Relaxed structures: Fm-3m Al(111) on P-31c Ti6O(0001)

13 cells of Al(111) on 4 of Ti6O(0001), with [13-4] along [11-20]; the film is strained by +0.5% and +0.5% in the plane and −0.2% along its normal. The learned potential PET-MAD placed the film on the substrate, for up to three pairs of terminations. DFT then relaxed up to 6 Å on each side of the interface, with the rest of the substrate held and the rest of the film rigid, and the same atoms of each slab alone.

The interface (Al78O12Ti72), relaxed in r2SCAN+rVV10:
162
Lattice="10.1944 0 0 -5.0972 8.8286 0 0 0 40.32" pbc="T T F"
O 2.544 1.468 6.987
O 7.641 1.468 6.987
O -0.004 5.883 6.987
O 5.093 5.883 6.987
Ti 3.371 0.051 7.994
Ti 8.468 0.051 7.994
Ti 0.902 1.464 7.992
Ti 5.999 1.464 7.992
Ti 3.365 2.892 7.996
Ti 8.462 2.892 7.996
Ti 0.822 4.465 7.994
Ti 5.919 4.465 7.994
Ti -1.647 5.879 7.992
Ti 3.45 5.879 7.992
Ti 0.816 7.306 7.996
Ti 5.914 7.306 7.996
Ti -0.844 1.482 10.222
Ti 4.253 1.482 10.222
Ti 1.679 2.94 10.219
Ti 6.776 2.94 10.219
Ti -0.842 4.396 10.221
Ti 4.255 4.396 10.221
Ti -3.393 5.896 10.222
Ti 1.704 5.896 10.222
Ti -0.869 7.355 10.219
Ti 4.228 7.355 10.219
Ti -3.391 8.81 10.221
Ti 1.707 8.81 10.221
O -0.001 2.943 11.435
O 5.096 2.943 11.435
O -2.55 7.358 11.435
O 2.547 7.358 11.435
Ti 0.835 1.484 12.672
Ti 5.932 1.484 12.672
Ti -1.681 2.949 12.672
Ti 3.416 2.949 12.672
Ti 0.846 4.395 12.672
Ti 5.943 4.395 12.672
Ti -1.714 5.899 12.672
Ti 3.383 5.899 12.672
Ti -4.229 7.364 12.672
Ti 0.868 7.364 12.672
Ti -1.703 8.809 12.672
Ti 3.394 8.809 12.672
Ti 1.703 0.031 14.933
Ti 6.804 0.028 14.915
Ti 4.232 1.476 14.928
Ti 9.342 1.461 14.925
Ti 1.71 2.931 14.933
Ti 6.824 2.933 14.921
Ti -0.844 4.431 14.913
Ti 4.266 4.427 14.922
Ti 1.685 5.873 14.915
Ti 6.783 5.885 14.917
Ti -0.843 7.343 14.909
Ti 4.264 7.338 14.919
O 7.66 1.465 16.15
O -0.009 5.884 16.129
O 2.546 1.481 16.171
O 5.112 5.887 16.153
Ti 0.847 7.355 17.308
Ti 3.447 0.025 17.361
Ti 5.973 1.477 17.375
Ti 8.502 2.883 17.402
Ti 3.362 2.954 17.403
Ti 5.957 4.44 17.396
Ti 0.828 4.463 17.384
Ti -1.673 5.905 17.375
Ti 3.42 5.893 17.358
Ti -4.23 7.353 17.386
Ti 3.377 8.793 17.358
Ti 0.896 1.465 17.466
Ti 1.933 0.003 19.638
Ti 9.278 1.265 19.629
Ti 4.212 1.612 19.594
Ti 6.725 2.92 19.615
Ti -0.978 4.293 19.607
Ti 4.237 4.49 19.604
Ti -3.314 5.858 19.613
Ti 1.712 5.985 19.595
Ti -0.76 7.341 19.608
Ti 4.38 7.301 19.587
Ti 1.655 8.79 19.597
Ti 1.549 3.15 19.663
Al 4.075 0.327 21.903
Al 6.877 1.381 21.924
Al 4.882 3.16 21.91
Al 7.567 4.129 21.927
Al 0.24 4.872 21.893
Al 2.853 5.147 21.914
Al 5.394 5.98 21.914
Al -2.07 6.746 21.928
Al 0.858 7.378 21.924
Al 3.333 8.094 21.89
Al 2.279 2.222 21.973
Al -0.487 2.362 21.963
Al -4.326 8.712 21.975
Al 5.559 0.115 24.241
Al 8.319 0.821 24.215
Al 6.35 2.844 24.23
Al 1.639 4.161 24.214
Al 4.358 4.843 24.216
Al -3.113 5.574 24.229
Al -0.348 6.254 24.23
Al 2.401 6.894 24.223
Al 5.102 7.559 24.247
Al -2.341 8.273 24.22
Al 0.842 1.477 24.254
Al 3.635 2.123 24.257
Al -1.126 3.571 24.254
Al 9.846 0.348 26.524
Al 2.396 1.028 26.524
Al 5.141 1.707 26.524
Al 7.885 2.386 26.524
Al 0.436 3.065 26.524
Al 3.18 3.744 26.524
Al 5.925 4.423 26.524
Al -1.525 5.102 26.524
Al 1.22 5.781 26.524
Al 3.965 6.46 26.524
Al -3.485 7.14 26.524
Al -0.741 7.819 26.524
Al 2.004 8.498 26.524
Al 3.965 0.575 28.815
Al 6.709 1.254 28.815
Al -0.741 1.933 28.815
Al 2.004 2.612 28.815
Al 4.749 3.291 28.815
Al 7.493 3.97 28.815
Al 0.044 4.649 28.815
Al 2.788 5.329 28.815
Al 5.533 6.008 28.815
Al -1.917 6.687 28.815
Al 0.828 7.366 28.815
Al 3.572 8.045 28.815
Al -3.877 8.724 28.815
Al 5.536 0.117 31.103
Al 8.281 0.797 31.103
Al 0.831 1.476 31.103
Al 3.576 2.155 31.103
Al 6.321 2.834 31.103
Al -1.129 3.513 31.103
Al 1.615 4.192 31.103
Al 4.36 4.871 31.103
Al -3.09 5.55 31.103
Al -0.345 6.23 31.103
Al 2.399 6.909 31.103
Al 5.144 7.588 31.103
Al -2.306 8.267 31.103
Al 9.847 0.338 33.414
Al 2.397 1.017 33.414
Al 5.142 1.696 33.414
Al 7.887 2.375 33.414
Al 0.437 3.054 33.414
Al 3.182 3.733 33.414
Al 5.926 4.412 33.414
Al -1.523 5.092 33.414
Al 1.221 5.771 33.414
Al 3.966 6.45 33.414
Al -3.484 7.129 33.414
Al -0.739 7.808 33.414
Al 2.005 8.487 33.414

The strained slab of Fm-3m Al(111) alone (Al78), relaxed in r2SCAN+rVV10:
78
Lattice="10.1944 0 0 -5.0972 8.8286 0 0 0 25.6" pbc="T T F"
Al 3.994 0.588 7.06
Al 6.739 1.267 7.06
Al -0.711 1.946 7.06
Al 2.033 2.626 7.06
Al 4.778 3.305 7.06
Al 7.523 3.984 7.06
Al 0.073 4.663 7.06
Al 2.818 5.342 7.06
Al 5.562 6.021 7.06
Al -1.888 6.7 7.06
Al 0.857 7.379 7.06
Al 3.602 8.059 7.06
Al -3.848 8.738 7.06
Al 5.555 0.126 9.385
Al 8.3 0.805 9.385
Al 0.85 1.484 9.385
Al 3.594 2.163 9.385
Al 6.339 2.842 9.385
Al -1.111 3.521 9.385
Al 1.634 4.2 9.385
Al 4.379 4.879 9.385
Al -3.071 5.559 9.385
Al -0.326 6.238 9.385
Al 2.418 6.917 9.385
Al 5.163 7.596 9.385
Al -2.287 8.275 9.385
Al 9.876 0.355 11.655
Al 2.426 1.034 11.655
Al 5.171 1.713 11.655
Al 7.915 2.392 11.655
Al 0.465 3.071 11.655
Al 3.21 3.75 11.655
Al 5.955 4.429 11.655
Al -1.495 5.109 11.655
Al 1.25 5.788 11.655
Al 3.994 6.467 11.655
Al -3.455 7.146 11.655
Al -0.711 7.825 11.655
Al 2.034 8.504 11.655
Al 3.994 0.581 13.946
Al 6.739 1.26 13.946
Al -0.711 1.939 13.946
Al 2.034 2.618 13.946
Al 4.779 3.297 13.946
Al 7.523 3.977 13.946
Al 0.073 4.656 13.946
Al 2.818 5.335 13.946
Al 5.563 6.014 13.946
Al -1.887 6.693 13.946
Al 0.858 7.372 13.946
Al 3.602 8.051 13.946
Al -3.848 8.73 13.946
Al 5.566 0.124 16.233
Al 8.311 0.803 16.233
Al 0.861 1.482 16.233
Al 3.606 2.161 16.233
Al 6.35 2.84 16.233
Al -1.099 3.519 16.233
Al 1.645 4.199 16.233
Al 4.39 4.878 16.233
Al -3.06 5.557 16.233
Al -0.315 6.236 16.233
Al 2.429 6.915 16.233
Al 5.174 7.594 16.233
Al -2.276 8.273 16.233
Al 9.877 0.344 18.545
Al 2.427 1.023 18.545
Al 5.172 1.702 18.545
Al 7.917 2.381 18.545
Al 0.467 3.061 18.545
Al 3.211 3.74 18.545
Al 5.956 4.419 18.545
Al -1.494 5.098 18.545
Al 1.251 5.777 18.545
Al 3.996 6.456 18.545
Al -3.454 7.135 18.545
Al -0.71 7.814 18.545
Al 2.035 8.493 18.545
